Relaxed crystal structures

Bi2S3 (P21/c), relaxed in r2SCAN+rVV10:
{"group": "P2_1/c", "cell": {"a": 3.966, "b": 9.712, "c": 13.813, "beta": 106.02}, "sites": [["Bi", "4e", 0.1935, 0.3463, 0.241], ["Bi", "4e", 0.4836, 0.1833, 0.0137], ["S", "4e", 0.1165, 0.7202, 0.118], ["S", "4e", 0.1475, 0.1016, 0.158], ["S", "4e", 0.4073, 0.5876, 0.8932]]}

Sb2Se3 (P21/c), relaxed in r2SCAN+rVV10:
{"group": "P2_1/c", "cell": {"a": 4.282, "b": 10.232, "c": 13.724, "beta": 107.64}, "sites": [["Sb", "4e", 0.1356, 0.3184, 0.24], ["Sb", "4e", 0.4066, 0.1746, 0.0114], ["Se", "4e", 0.0914, 0.7022, 0.1202], ["Se", "4e", 0.1542, 0.0909, 0.155], ["Se", "4e", 0.4036, 0.606, 0.8985]]}

Sb2S3 (P21/c), relaxed in r2SCAN+rVV10:
{"group": "P2_1/c", "cell": {"a": 4.248, "b": 9.823, "c": 13.172, "beta": 108.32}, "sites": [["Sb", "4e", 0.1088, 0.3249, 0.2375], ["Sb", "4e", 0.3874, 0.1781, 0.0115], ["S", "4e", 0.09, 0.7072, 0.1233], ["S", "4e", 0.1423, 0.1018, 0.152], ["S", "4e", 0.4158, 0.6071, 0.8983]]}
